Relaxed structures from a DFT study of an O vacancy holding one H in amorphous In-Ga-Zn oxide (In:Ga:Zn = 2:1:3)

They can include metastable forms and reference structures, such as a clean host or a free molecule. Learned potentials proposed many of the starting structures, and made any amorphous part.

A periodic cell (Ga12HIn24O89Zn36, charge +1), relaxed in r2SCAN:
162
Lattice="12.5641 0 0 0 12.5641 0 0 0 12.5641" pbc="T T T"
Zn 5.237 6.712 0.017
O 2.308 10.012 0.038
In 9.736 1.521 0.107
O 8.657 10.135 0.155
O 2.75 2.103 0.274
O 3.812 4.979 0.343
O 0.839 6.987 0.389
O 10.252 5.646 0.462
Zn 4.296 9.721 0.535
O 4.098 12.023 0.718
O 0.667 0.314 0.792
Ga 0.877 2.17 0.85
O 5.752 2.237 0.821
O 6.531 5.537 0.838
In 0.52 9.031 0.755
Zn 2.573 6.376 0.858
O 3.951 7.819 0.963
O 11.502 2.491 1.089
O 8.626 3.134 1.109
Zn 2.107 11.678 1.069
Ga 11.62 12.246 1.439
In 5.218 4.104 1.695
O 11.695 10.409 1.746
O 9.83 0.196 1.805
O 7.161 8.248 1.757
Zn 8.907 11.066 1.858
O 6.999 11.702 1.883
Zn 6.614 1.07 2.051
Ga 10.474 6.089 2.262
O 11.264 7.786 2.347
Zn 6.629 9.854 2.591
Zn 4.25 11.934 2.648
O 1.552 8.762 2.674
O 4.644 9.944 2.678
O 1.141 2.658 2.767
Zn 11.778 3.304 2.84
O 2.361 6.036 2.827
In 7.113 6.557 2.941
Ga 8.459 3.514 2.955
O 11.935 5.222 2.969
O 8.923 5.508 2.963
O 2.298 11.808 3.044
In 3.722 7.852 3.069
Ga 10.931 9.422 3.136
O 5.069 6.284 3.188
In 0.542 6.939 3.162
O 6.746 4.196 3.341
O 11.888 0.247 3.424
O 7.886 1.663 3.385
O 4.064 3.469 3.445
Zn 2.193 4.198 3.4
O 9.197 9.9 3.428
Zn 9.958 1.119 3.539
O 5.328 0.548 3.708
O 10.124 3.062 3.853
In 1.19 0.829 4.109
In 1.593 10.111 4.275
Ga 4.561 2.016 4.519
Zn 5.227 4.793 4.453
O 11.941 9.985 4.601
O 6.801 10.504 4.617
In 7.374 12.557 4.581
Zn 4.835 10.243 4.662
O 7.102 7.783 4.774
O 3.356 8.917 4.917
Ga 8.383 9.138 4.981
O 9.434 12.521 5.021
Zn 11.25 11.801 5.083
O 0.281 7.38 5.191
O 9.907 7.912 5.196
O 2.911 1.56 5.257
O 1.631 4.815 5.356
O 1.384 11.673 5.596
Zn 10.854 3.188 5.715
O 0.04 2.241 5.758
O 5.827 2.532 5.757
Ga 0.168 5.764 5.991
Zn 11.572 8.638 6.026
O 4.932 5.52 6.119
Zn 1.772 2.953 6.191
O 10.98 5.165 6.23
O 7.95 5.538 6.171
Ga 9.555 6.421 6.174
In 7.57 3.537 6.361
O 4.473 11.097 6.391
Zn 3.113 5.493 6.543
In 6.329 6.93 6.572
Zn 3.054 12.544 6.608
O 7.308 0.046 6.695
O 8.453 9.801 6.734
O 9.364 2.606 6.794
Zn 9.393 0.549 6.986
O 11.326 12.366 6.978
In 3.659 9.227 7.142
In 6.584 10.672 7.123
O 1.598 9.306 7.258
Zn 6.103 1.325 7.372
O 5.668 8.728 7.432
In 0.407 11.117 7.529
Zn 12.378 1.437 7.581
O 2.787 3.818 7.587
O 1.595 0.389 7.846
O 0.403 6.233 7.811
O 3.136 7.071 7.82
O 11.542 9.386 7.804
O 4.391 0.798 7.999
O 9.7 7.095 7.963
Ga 1.39 7.733 8.201
O 6.962 2.845 8.285
In 9.514 9.289 8.505
O 12.141 3.642 8.585
O 6.218 5.999 8.626
In 11.054 5.447 8.665
In 3.824 2.512 8.916
Zn 1.359 4.304 8.876
O 9.175 0.861 8.992
O 9.096 4.84 9.19
O 6.358 11.279 9.21
O 3.881 9.998 9.255
In 8.956 2.823 9.389
In 8.061 6.656 9.421
O 12.171 1.099 9.54
Zn 6.352 4.223 9.472
In 4.105 6.165 9.492
O 7.702 8.673 9.455
Zn 4.55 12.045 9.468
O 0.513 10.962 9.672
O 9.572 10.994 9.746
Zn 1.439 0.539 9.797
Zn 7.978 12.147 9.838
Zn 12.084 9.287 9.859
O 2.069 2.521 9.979
O 4.51 4.141 10.036
O 1.227 8.225 9.977
In 5.773 9.225 9.957
Zn 10.805 12.484 9.982
O 2.181 5.486 10.244
Zn 12.185 2.794 10.399
In 2.238 10.172 10.527
O 10.455 8.616 10.57
O 11.625 5.787 10.651
O 2.948 12.255 10.695
O 4.996 1.367 10.785
O 4.98 7.439 10.809
O 7.376 3.458 11.006
O 10.273 2.916 11.141
Zn 0.774 6.579 11.063
In 2.736 3.816 11.546
O 8.293 6.767 11.533
Zn 10.348 6.98 11.528
Zn 10.157 10.388 11.578
O 7.707 0.548 11.71
Ga 6.487 1.978 11.703
H 12.213 9.61 11.852
O 0.634 3.551 12.05
O 5.929 9.861 11.989
O 10.792 12.277 12.018
Ga 3.74 0.772 12.052
Zn 11.401 4.227 12.389
In 8.259 4.818 12.478
Zn 7.701 8.451 12.494
Zn 7.04 11.372 12.463

A periodic cell (Ga12HIn24O89Zn36, charge +1), relaxed in HSE06:
162
Lattice="12.5641 0 0 0 12.5641 0 0 0 12.5641" pbc="T T T"
Zn 5.22 6.698 0.025
O 2.323 10.021 0.037
In 9.828 1.52 0.116
O 8.643 10.137 0.144
O 2.714 2.085 0.258
O 3.801 4.947 0.36
O 0.856 6.989 0.404
O 10.239 5.658 0.459
Zn 4.291 9.7 0.548
O 4.087 12.057 0.716
O 0.623 0.304 0.822
O 5.765 2.245 0.826
O 6.531 5.523 0.824
In 0.547 9.028 0.765
Ga 0.865 2.169 0.852
Zn 2.576 6.356 0.889
O 3.945 7.803 0.985
O 11.523 2.51 1.098
O 8.65 3.115 1.092
Zn 2.109 11.698 1.054
In 5.23 4.096 1.689
Ga 11.715 12.244 1.71
O 9.918 0.175 1.81
O 7.162 8.242 1.757
O 11.729 10.402 1.801
Zn 8.946 11.062 1.833
O 7.037 11.7 1.894
Zn 6.62 1.062 2.044
Ga 10.476 6.081 2.256
O 11.264 7.771 2.364
Zn 6.634 9.855 2.59
Zn 4.239 11.935 2.643
O 1.548 8.757 2.684
O 4.646 9.951 2.68
O 1.152 2.642 2.783
Zn 11.794 3.314 2.844
Ga 8.464 3.508 2.932
O 8.916 5.503 2.936
O 2.359 6.038 2.855
In 7.118 6.559 2.931
O 11.941 5.228 2.956
O 2.283 11.818 3.042
In 3.724 7.842 3.08
O 5.083 6.294 3.181
In 0.542 6.937 3.168
Ga 10.934 9.392 3.16
O 6.752 4.185 3.311
O 7.89 1.646 3.38
O 4.079 3.467 3.443
Zn 2.206 4.192 3.414
O 9.204 9.885 3.422
O 11.916 0.265 3.529
Zn 9.911 1.123 3.558
O 5.328 0.546 3.707
O 10.129 3.059 3.83
In 1.232 0.836 4.153
In 1.598 10.114 4.266
Zn 5.245 4.797 4.436
Ga 4.586 2.024 4.518
O 11.946 9.975 4.613
O 6.803 10.492 4.606
In 7.363 12.536 4.571
Zn 4.849 10.214 4.675
O 7.12 7.76 4.766
O 3.35 8.916 4.905
Ga 8.385 9.123 4.973
O 9.418 12.494 5.013
Zn 11.224 11.766 5.123
O 0.282 7.365 5.185
O 9.91 7.905 5.213
O 2.939 1.569 5.268
O 1.638 4.815 5.379
O 1.396 11.659 5.59
O 5.852 2.554 5.745
Zn 10.86 3.205 5.699
O 0.057 2.25 5.773
Ga 0.177 5.765 6.008
Zn 11.584 8.622 6.032
O 4.936 5.536 6.094
Zn 1.792 2.963 6.204
O 10.989 5.171 6.225
O 7.955 5.543 6.189
Ga 9.563 6.417 6.192
In 7.581 3.552 6.391
O 4.474 11.08 6.402
Zn 3.133 5.484 6.566
In 6.33 6.926 6.562
Zn 3.073 12.536 6.611
O 7.277 0.029 6.672
O 9.353 2.592 6.714
O 8.438 9.781 6.721
Zn 9.367 0.567 6.967
O 11.322 12.337 6.994
In 3.661 9.22 7.145
In 6.588 10.655 7.127
O 1.613 9.298 7.264
Zn 6.106 1.338 7.355
O 5.659 8.721 7.375
Zn 12.397 1.394 7.547
In 0.418 11.097 7.53
O 2.8 3.812 7.61
O 1.608 0.35 7.838
O 0.395 6.259 7.814
O 3.139 7.062 7.843
O 11.544 9.381 7.805
O 4.399 0.818 8.005
O 9.709 7.089 7.978
Ga 1.4 7.734 8.214
O 6.962 2.855 8.286
In 9.503 9.279 8.486
O 12.154 3.697 8.613
O 6.217 5.999 8.625
In 11.06 5.464 8.69
In 3.817 2.504 8.947
Zn 1.377 4.314 8.893
O 9.118 0.916 8.962
O 9.099 4.84 9.17
O 6.332 11.259 9.192
O 3.881 9.963 9.267
In 8.053 6.645 9.417
O 7.678 8.648 9.418
Zn 4.526 12.018 9.43
O 12.168 1.108 9.487
In 8.93 2.847 9.456
Zn 6.331 4.222 9.469
In 4.105 6.167 9.508
O 9.508 11.011 9.63
O 0.544 10.955 9.663
Zn 1.42 0.513 9.783
Zn 7.94 12.175 9.826
Zn 12.081 9.3 9.854
Zn 10.729 12.545 9.882
O 2.065 2.514 9.989
O 4.495 4.152 10.032
O 1.225 8.233 9.98
In 5.777 9.219 9.974
O 2.188 5.492 10.269
Zn 12.185 2.782 10.378
In 2.241 10.161 10.532
O 10.443 8.683 10.582
O 11.615 5.844 10.663
O 2.953 12.245 10.682
O 4.961 1.424 10.788
O 4.99 7.428 10.812
O 7.369 3.466 11.014
O 10.287 2.945 11.146
Zn 0.783 6.597 11.075
O 8.294 6.759 11.522
Zn 10.331 7.029 11.526
Zn 10.069 10.48 11.498
In 2.72 3.81 11.552
O 7.625 0.521 11.671
Ga 6.473 1.981 11.703
O 10.658 12.348 11.842
H 12.251 9.585 11.88
Ga 3.726 0.777 12.03
O 0.629 3.55 12.044
O 5.912 9.851 11.991
Zn 11.412 4.27 12.355
In 8.265 4.816 12.491
Zn 7.709 8.448 12.502
Zn 7.017 11.368 12.476

A periodic cell (Ga12HIn24O89Zn36, charge +1), relaxed in r2SCAN:
162
Lattice="12.5641 0 0 0 12.5641 0 0 0 12.5641" pbc="T T T"
In 9.732 1.541 0.086
O 8.647 10.196 0.12
Zn 5.478 7.073 0.214
O 2.78 2.042 0.301
O 3.704 4.907 0.441
O 0.848 6.988 0.407
O 10.302 5.599 0.493
Zn 4.168 9.815 0.489
O 3.983 11.924 0.748
O 0.656 0.334 0.84
O 5.769 2.263 0.802
O 6.537 5.544 0.793
In 0.384 8.96 0.787
Ga 0.909 2.168 0.893
Zn 2.623 6.413 0.856
O 3.891 7.928 0.957
O 11.509 2.504 1.13
Zn 2.013 11.624 1.129
O 8.65 3.124 1.154
O 6.975 8.218 1.457
Ga 11.608 12.311 1.482
O 11.644 10.426 1.647
In 5.206 4.151 1.683
O 9.812 0.234 1.818
Zn 8.851 11.135 1.843
O 6.955 11.743 1.865
Zn 6.619 1.149 2.078
Ga 10.502 6.106 2.255
O 11.306 7.815 2.29
Zn 6.564 9.838 2.426
O 1.527 8.787 2.689
O 4.617 9.957 2.707
Zn 4.231 11.958 2.68
O 1.151 2.688 2.805
O 2.375 6.077 2.846
Zn 11.778 3.331 2.874
O 8.925 5.569 2.94
In 7.122 6.615 2.869
Ga 8.461 3.565 2.985
O 11.925 5.255 3.054
O 5.082 6.316 3.088
In 3.715 7.875 3.088
Ga 10.886 9.436 3.08
O 2.282 11.82 3.083
In 0.562 6.953 3.208
O 6.728 4.209 3.271
O 9.135 9.866 3.318
O 11.881 0.276 3.432
O 7.882 1.705 3.444
Zn 2.228 4.236 3.413
O 4.08 3.535 3.51
Zn 9.946 1.168 3.564
O 5.313 0.601 3.699
O 10.122 3.112 3.924
In 1.187 0.847 4.143
In 1.586 10.115 4.295
Ga 4.551 2.06 4.546
Zn 5.319 4.883 4.466
O 11.902 10.004 4.523
O 6.788 10.507 4.543
In 7.372 12.537 4.545
O 7.105 7.808 4.712
Zn 4.844 10.219 4.665
Ga 8.346 9.185 4.938
O 3.341 8.918 4.957
O 9.431 12.507 4.998
O 9.878 7.912 5.075
Zn 11.25 11.803 5.075
O 0.293 7.418 5.217
O 2.906 1.562 5.298
O 1.632 4.879 5.401
O 1.332 11.661 5.613
O 0.062 2.275 5.798
O 5.774 2.593 5.817
Zn 10.882 3.25 5.796
O 7.899 5.34 5.775
Zn 11.505 8.631 5.925
Ga 0.156 5.811 6.038
O 4.952 5.772 6.043
Ga 9.399 6.385 5.983
Zn 1.798 3.019 6.184
In 7.632 3.425 6.342
O 10.929 5.289 6.327
O 4.467 11.088 6.391
Zn 3.184 5.553 6.572
In 6.527 6.955 6.648
O 8.446 9.993 6.65
Zn 3.029 12.519 6.637
O 7.294 0.107 6.651
O 9.443 2.561 6.892
Zn 9.399 0.481 6.997
O 11.328 12.371 6.964
In 6.544 10.75 7.115
In 3.692 9.202 7.181
Zn 6.077 1.332 7.386
O 1.615 9.312 7.373
O 8.603 7.29 7.468
O 5.735 8.771 7.543
In 0.336 11.058 7.549
Zn 12.404 1.405 7.581
O 2.862 3.858 7.574
O 11.403 9.387 7.66
O 1.579 0.252 7.9
O 0.434 6.254 7.851
O 3.192 7.092 7.933
O 4.378 0.784 8.032
O 7.025 2.811 8.299
Ga 1.451 7.716 8.283
In 9.349 9.223 8.383
O 12.195 3.672 8.577
O 6.236 5.965 8.691
In 11.149 5.52 8.774
In 3.91 2.561 8.89
Zn 1.422 4.299 8.887
O 9.257 0.75 9.023
O 9.18 4.877 9.05
O 6.416 11.298 9.205
In 9.058 2.79 9.303
O 3.821 10.038 9.283
O 12.206 1.114 9.545
Zn 6.437 4.201 9.498
In 8.09 6.674 9.463
Zn 4.571 12.048 9.531
In 4.209 6.159 9.611
O 10.48 7.609 9.584
Zn 11.845 9.06 9.681
O 0.2 10.818 9.715
Zn 1.497 0.666 9.798
O 2.147 2.551 9.94
O 7.759 8.719 9.881
O 9.729 10.767 9.851
Zn 8.11 12.032 9.894
O 1.114 8.21 10.034
In 5.739 9.263 9.952
Zn 10.969 12.33 9.971
O 4.593 4.095 10.11
O 2.266 5.471 10.262
Zn 12.167 2.824 10.391
In 2.069 10.215 10.451
O 2.877 12.236 10.71
O 5.018 1.248 10.826
O 11.795 5.544 10.795
O 5.074 7.477 10.896
O 7.446 3.421 11.003
O 10.273 2.919 11.118
Zn 0.863 6.524 11.103
Zn 10.43 6.8 11.429
In 2.777 3.765 11.576
O 8.426 6.693 11.553
O 7.761 0.551 11.719
Ga 6.509 1.959 11.692
H 11.426 9.101 11.814
Zn 10.301 10.461 11.77
O 5.758 10.058 11.928
O 10.843 12.336 12.035
Ga 3.721 0.698 12.076
O 0.686 3.463 12.059
Zn 7.833 8.511 12.21
Zn 11.47 4.192 12.432
Zn 6.983 11.42 12.437
In 8.277 4.782 12.511
O 2.001 10.031 12.538

A periodic cell (Ga12HIn24O89Zn36, charge +1), relaxed in HSE06:
162
Lattice="12.5641 0 0 0 12.5641 0 0 0 12.5641" pbc="T T T"
In 9.746 1.55 0.088
O 8.653 10.186 0.127
Zn 5.456 7.066 0.222
O 2.767 2.034 0.282
O 0.864 7.009 0.407
O 3.688 4.879 0.465
O 10.272 5.597 0.485
Zn 4.174 9.816 0.497
O 3.975 11.929 0.739
O 0.644 0.34 0.842
O 5.783 2.263 0.808
O 6.523 5.541 0.791
In 0.399 8.966 0.789
Ga 0.9 2.172 0.886
Zn 2.626 6.406 0.883
O 3.886 7.93 0.977
O 11.508 2.513 1.119
O 8.651 3.13 1.142
Zn 2.01 11.638 1.114
O 6.97 8.214 1.497
Ga 11.611 12.31 1.495
O 11.65 10.422 1.64
In 5.215 4.136 1.676
O 9.823 0.237 1.81
Zn 8.859 11.137 1.848
O 6.964 11.734 1.865
Zn 6.619 1.134 2.084
Ga 10.493 6.105 2.241
O 11.299 7.809 2.291
Zn 6.564 9.842 2.465
O 1.511 8.789 2.694
O 4.612 9.963 2.72
Zn 4.222 11.957 2.671
O 1.151 2.684 2.801
Zn 11.776 3.337 2.863
O 8.914 5.573 2.919
O 2.365 6.091 2.866
In 7.117 6.612 2.887
Ga 8.456 3.564 2.973
O 11.926 5.262 3.015
O 5.082 6.343 3.107
In 3.708 7.883 3.096
Ga 10.891 9.431 3.073
O 2.273 11.824 3.074
In 0.55 6.956 3.207
O 6.726 4.214 3.255
O 9.147 9.866 3.325
O 11.887 0.278 3.435
O 7.878 1.698 3.446
Zn 2.234 4.238 3.409
O 4.088 3.534 3.509
Zn 9.933 1.169 3.562
O 5.308 0.597 3.7
O 10.117 3.113 3.909
In 1.191 0.841 4.132
In 1.587 10.124 4.28
Ga 4.558 2.06 4.544
Zn 5.31 4.894 4.453
O 11.906 9.999 4.511
O 6.795 10.513 4.54
In 7.37 12.541 4.561
O 7.115 7.803 4.719
Zn 4.853 10.206 4.684
Ga 8.354 9.176 4.942
O 3.33 8.927 4.95
O 9.425 12.513 4.997
O 9.876 7.906 5.085
Zn 11.246 11.799 5.068
O 0.284 7.401 5.206
O 2.905 1.563 5.282
O 1.634 4.881 5.413
O 1.327 11.657 5.597
O 0.053 2.278 5.81
O 5.797 2.574 5.804
Zn 10.868 3.262 5.792
O 7.908 5.331 5.773
Zn 11.509 8.629 5.913
Ga 9.401 6.379 5.989
O 4.978 5.743 6.063
Ga 0.159 5.812 6.051
Zn 1.794 3.022 6.174
O 10.934 5.29 6.318
In 7.623 3.44 6.359
O 4.47 11.08 6.406
Zn 3.203 5.542 6.586
In 6.533 6.952 6.649
Zn 3.034 12.52 6.626
O 7.282 0.083 6.653
O 8.437 9.979 6.652
O 9.426 2.569 6.883
Zn 9.401 0.492 6.992
O 11.329 12.34 6.96
In 6.546 10.732 7.128
In 3.694 9.205 7.189
Zn 6.086 1.332 7.384
O 1.63 9.306 7.378
O 8.599 7.276 7.462
O 5.722 8.763 7.503
In 0.342 11.04 7.546
Zn 12.414 1.358 7.554
O 2.855 3.847 7.578
O 11.405 9.383 7.654
O 1.586 0.223 7.888
O 0.422 6.277 7.853
O 3.198 7.08 7.946
O 4.383 0.808 8.04
O 7.027 2.821 8.3
Ga 1.465 7.713 8.287
In 9.352 9.218 8.374
O 12.2 3.717 8.607
O 6.246 5.971 8.709
In 11.154 5.536 8.804
In 3.899 2.568 8.893
Zn 1.433 4.309 8.899
O 9.249 0.773 9.02
O 9.191 4.885 9.075
O 6.413 11.292 9.203
In 9.054 2.804 9.308
O 3.832 10.018 9.297
O 12.213 1.111 9.516
Zn 6.433 4.202 9.508
In 8.096 6.686 9.46
Zn 4.575 12.051 9.524
In 4.217 6.16 9.619
O 10.469 7.612 9.572
Zn 11.854 9.059 9.668
O 0.228 10.811 9.7
Zn 1.502 0.659 9.779
O 7.748 8.723 9.808
O 9.731 10.77 9.834
O 2.153 2.548 9.947
Zn 8.111 12.039 9.885
O 1.12 8.214 10.028
In 5.748 9.26 9.969
Zn 10.95 12.357 9.964
O 4.585 4.097 10.097
O 2.281 5.474 10.28
Zn 12.168 2.811 10.377
In 2.078 10.212 10.445
O 2.884 12.23 10.7
O 5.025 1.25 10.84
O 11.79 5.582 10.816
O 5.072 7.475 10.897
O 7.444 3.426 11.016
O 10.277 2.905 11.107
Zn 0.873 6.538 11.106
Zn 10.418 6.826 11.435
In 2.766 3.763 11.581
O 8.41 6.715 11.554
O 7.758 0.545 11.716
Ga 6.517 1.955 11.7
H 11.421 9.076 11.818
Zn 10.288 10.48 11.755
O 5.77 10.038 11.937
O 10.833 12.351 12.023
Ga 3.718 0.699 12.063
O 0.682 3.46 12.052
Zn 7.838 8.495 12.287
Zn 11.459 4.201 12.409
Zn 6.99 11.41 12.449
In 8.262 4.796 12.518
O 1.994 10.036 12.526

A periodic cell (Ga12HIn24O89Zn36, net moment 1 μB), relaxed in r2SCAN:
162
Lattice="12.5641 0 0 0 12.5641 0 0 0 12.5641" pbc="T T T"
In 9.718 1.533 0.099
Zn 5.472 7.089 0.221
Zn 8.217 8.241 0.181
O 8.644 10.115 0.151
O 2.782 2.05 0.317
O 3.722 4.938 0.404
O 10.336 5.59 0.429
O 0.81 6.982 0.356
Zn 4.115 9.837 0.496
O 0.619 0.365 0.835
O 5.78 2.272 0.8
O 6.543 5.554 0.794
Zn 2.597 6.419 0.814
In 0.378 8.967 0.764
O 3.92 11.95 0.796
O 3.867 7.936 0.948
Ga 0.916 2.192 0.963
O 8.644 3.136 1.141
Zn 1.96 11.635 1.128
O 11.503 2.575 1.243
Ga 11.597 12.319 1.512
O 6.865 8.21 1.575
In 5.188 4.157 1.672
O 11.658 10.442 1.669
O 9.8 0.247 1.832
Zn 8.846 11.143 1.845
O 6.954 11.724 1.83
Ga 9.947 6.689 1.851
Zn 6.585 1.112 2.069
O 11.338 7.839 2.299
Zn 6.508 9.878 2.482
O 1.488 8.778 2.681
O 4.555 9.965 2.719
Zn 4.146 11.951 2.726
O 1.179 2.67 2.833
O 2.319 6.075 2.776
Zn 11.777 3.489 2.947
O 8.968 5.63 2.945
Ga 8.461 3.571 2.97
In 7.065 6.558 2.963
O 5.016 6.294 3.126
In 3.647 7.863 3.075
Ga 10.925 9.482 3.116
O 2.206 11.809 3.091
In 0.485 6.915 3.166
O 6.737 4.248 3.26
O 9.159 9.872 3.309
O 7.854 1.7 3.421
O 11.857 0.268 3.455
O 4.078 3.515 3.49
Zn 2.187 4.263 3.489
Zn 9.945 1.189 3.572
O 5.297 0.576 3.684
O 12.219 5.125 3.839
O 10.074 3.124 3.933
In 1.158 0.863 4.176
In 1.572 10.087 4.319
Ga 4.543 2.04 4.531
Zn 5.262 4.838 4.479
O 6.782 10.513 4.504
O 11.909 10.024 4.57
In 7.358 12.554 4.565
O 7.111 7.813 4.726
Zn 4.832 10.197 4.683
Ga 8.362 9.183 4.92
O 9.907 7.924 5.046
O 3.33 8.901 4.958
O 9.42 12.53 5.009
Zn 11.237 11.821 5.112
O 0.376 7.433 5.214
O 2.923 1.533 5.308
O 1.82 4.844 5.439
O 1.347 11.652 5.638
O 7.909 5.325 5.705
Ga 0.137 5.674 5.718
O 0.086 2.281 5.785
O 5.806 2.545 5.776
Zn 10.89 3.249 5.783
Ga 9.412 6.371 5.908
Zn 11.564 8.571 5.931
O 5.025 5.679 6.102
Zn 1.842 2.998 6.212
In 7.64 3.427 6.32
O 10.905 5.282 6.359
O 4.465 11.081 6.396
Zn 3.237 5.532 6.625
O 8.451 10.011 6.607
O 7.284 0.092 6.667
In 6.549 6.945 6.652
Zn 3.033 12.515 6.663
O 9.45 2.566 6.895
Zn 9.393 0.496 7.009
O 11.333 12.414 6.991
In 6.542 10.726 7.13
In 3.684 9.186 7.194
Zn 6.061 1.333 7.384
O 8.634 7.252 7.408
O 1.605 9.292 7.364
O 5.724 8.756 7.474
In 0.345 11.08 7.547
Zn 12.399 1.474 7.635
O 2.912 3.804 7.621
O 11.405 9.404 7.633
O 0.489 6.137 7.71
O 1.57 0.292 7.914
O 3.211 7.079 7.941
O 4.388 0.755 8.063
Ga 1.419 7.641 8.186
O 7.033 2.813 8.272
In 9.366 9.224 8.324
O 12.216 3.57 8.512
In 11.185 5.468 8.62
O 6.246 5.963 8.707
Zn 1.42 4.322 8.829
O 9.248 0.758 9.035
In 3.893 2.508 8.962
O 9.212 4.876 9.084
O 6.428 11.292 9.205
In 9.063 2.795 9.308
O 3.845 10.007 9.275
In 8.113 6.689 9.426
Zn 6.422 4.186 9.471
O 10.511 7.59 9.542
O 12.196 1.109 9.617
In 4.213 6.151 9.63
O 7.758 8.726 9.645
Zn 11.86 9.05 9.644
Zn 4.583 12.004 9.569
O 0.226 10.805 9.701
Zn 1.475 0.636 9.833
O 9.735 10.765 9.845
Zn 8.111 12.021 9.894
O 2.113 2.536 9.982
O 1.105 8.162 9.957
In 5.79 9.251 9.994
Zn 10.95 12.335 9.988
O 4.6 4.08 10.134
O 2.268 5.453 10.252
Zn 12.19 2.864 10.398
In 2.087 10.165 10.42
O 11.83 5.433 10.668
O 2.872 12.209 10.718
O 4.997 1.234 10.838
O 5.084 7.477 10.907
O 7.437 3.373 10.974
Zn 0.832 6.504 11.048
O 10.275 2.913 11.151
Zn 10.45 6.666 11.287
O 8.427 6.667 11.529
In 2.759 3.767 11.586
O 7.756 0.515 11.728
Ga 6.5 1.919 11.693
H 11.493 9.178 11.806
O 5.582 10.22 11.848
Zn 10.278 10.441 11.753
Ga 3.692 0.686 12.088
O 0.683 3.472 12.116
O 10.805 12.32 12.058
In 8.242 4.74 12.45
Zn 6.978 11.341 12.424
Zn 11.466 4.144 12.491
O 1.987 10.037 12.519

A periodic cell (Ga12HIn24O89Zn36, net moment 1 μB), relaxed in HSE06:
162
Lattice="12.5641 0 0 0 12.5641 0 0 0 12.5641" pbc="T T T"
In 9.739 1.544 0.106
Zn 5.472 7.109 0.233
Zn 8.23 8.246 0.204
O 8.65 10.12 0.154
O 2.762 2.036 0.3
O 3.69 4.897 0.437
O 10.312 5.577 0.422
O 0.83 6.999 0.353
Zn 4.108 9.842 0.5
O 0.602 0.367 0.841
O 5.791 2.272 0.807
O 6.521 5.547 0.785
Zn 2.606 6.415 0.841
In 0.395 8.966 0.766
O 3.909 11.957 0.788
Ga 0.901 2.194 0.958
O 3.864 7.941 0.968
O 8.643 3.136 1.13
Zn 1.957 11.65 1.117
O 11.504 2.593 1.234
Ga 11.602 12.311 1.537
O 6.863 8.206 1.579
In 5.191 4.144 1.665
O 11.662 10.432 1.663
O 9.814 0.247 1.826
Ga 9.958 6.681 1.842
O 6.965 11.717 1.839
Zn 8.856 11.142 1.851
Zn 6.587 1.104 2.076
O 11.346 7.819 2.314
Zn 6.507 9.876 2.498
O 1.477 8.787 2.686
O 4.558 9.975 2.735
Zn 4.143 11.956 2.715
O 1.177 2.668 2.828
O 2.32 6.097 2.8
Zn 11.777 3.495 2.947
O 8.949 5.634 2.914
Ga 8.455 3.569 2.958
In 7.064 6.565 2.96
O 5.025 6.328 3.143
In 3.647 7.876 3.083
Ga 10.931 9.468 3.108
O 2.202 11.82 3.087
O 6.735 4.251 3.241
In 0.492 6.928 3.195
O 9.171 9.863 3.315
O 7.853 1.692 3.425
O 11.864 0.269 3.461
O 4.085 3.519 3.492
Zn 2.186 4.27 3.491
Zn 9.931 1.189 3.572
O 5.293 0.578 3.686
O 12.239 5.129 3.844
O 10.069 3.127 3.917
In 1.162 0.864 4.168
In 1.575 10.105 4.303
Ga 4.552 2.046 4.529
Zn 5.262 4.856 4.462
O 6.791 10.516 4.512
O 11.912 10.017 4.555
In 7.356 12.554 4.575
O 7.127 7.803 4.724
Zn 4.845 10.185 4.702
O 3.317 8.915 4.949
Ga 8.371 9.174 4.928
O 9.414 12.528 5.005
O 9.906 7.916 5.064
Zn 11.234 11.814 5.107
O 0.376 7.427 5.228
O 2.923 1.537 5.293
O 1.824 4.846 5.449
O 1.334 11.65 5.623
O 7.921 5.313 5.705
Ga 0.141 5.674 5.729
O 0.079 2.286 5.794
O 5.827 2.53 5.769
Zn 10.873 3.261 5.779
Ga 9.412 6.367 5.925
Zn 11.563 8.576 5.926
O 5.048 5.654 6.112
Zn 1.842 3 6.203
In 7.628 3.441 6.342
O 10.912 5.287 6.368
O 4.464 11.077 6.411
Zn 3.257 5.518 6.636
In 6.55 6.942 6.645
O 8.446 9.992 6.617
O 7.274 0.068 6.665
Zn 3.04 12.518 6.65
O 9.432 2.57 6.88
Zn 9.396 0.505 7.002
O 11.334 12.39 6.985
In 6.545 10.707 7.138
In 3.683 9.19 7.199
Zn 6.073 1.328 7.382
O 8.616 7.241 7.408
O 5.71 8.751 7.408
O 1.619 9.287 7.37
In 0.35 11.068 7.543
Zn 12.406 1.439 7.612
O 2.903 3.796 7.626
O 11.404 9.407 7.632
O 0.484 6.146 7.719
O 1.579 0.268 7.897
O 3.218 7.067 7.952
O 4.394 0.781 8.071
Ga 1.433 7.636 8.187
O 7.032 2.821 8.278
In 9.366 9.219 8.329
O 12.223 3.594 8.538
In 11.19 5.466 8.637
O 6.248 5.966 8.723
Zn 1.427 4.34 8.836
O 9.235 0.779 9.03
In 3.882 2.518 8.965
O 9.22 4.878 9.087
O 6.423 11.283 9.2
In 9.053 2.807 9.32
O 3.853 9.986 9.285
In 8.11 6.691 9.421
Zn 6.415 4.186 9.483
O 10.491 7.604 9.529
O 12.204 1.093 9.583
In 4.218 6.154 9.64
O 7.728 8.72 9.606
Zn 11.872 9.047 9.628
Zn 4.585 12.009 9.557
O 0.256 10.796 9.685
Zn 1.483 0.621 9.809
O 9.725 10.768 9.833
O 1.113 8.164 9.949
Zn 8.105 12.032 9.887
O 2.121 2.524 9.989
In 5.787 9.254 10.023
Zn 10.92 12.363 9.983
O 4.59 4.084 10.123
O 2.28 5.452 10.269
Zn 12.2 2.831 10.384
In 2.094 10.159 10.415
O 11.821 5.475 10.677
O 2.881 12.199 10.707
O 5.002 1.239 10.851
O 5.073 7.48 10.911
O 7.437 3.379 10.987
Zn 0.841 6.515 11.048
O 10.285 2.892 11.136
Zn 10.429 6.686 11.286
O 8.413 6.666 11.521
In 2.745 3.759 11.59
O 7.749 0.513 11.725
Ga 6.506 1.919 11.701
Zn 10.27 10.462 11.745
H 11.497 9.162 11.81
O 5.589 10.212 11.863
O 10.793 12.34 12.043
Ga 3.687 0.686 12.073
O 0.675 3.461 12.1
Zn 6.984 11.339 12.44
Zn 11.456 4.15 12.453
In 8.224 4.752 12.464
O 1.981 10.044 12.509
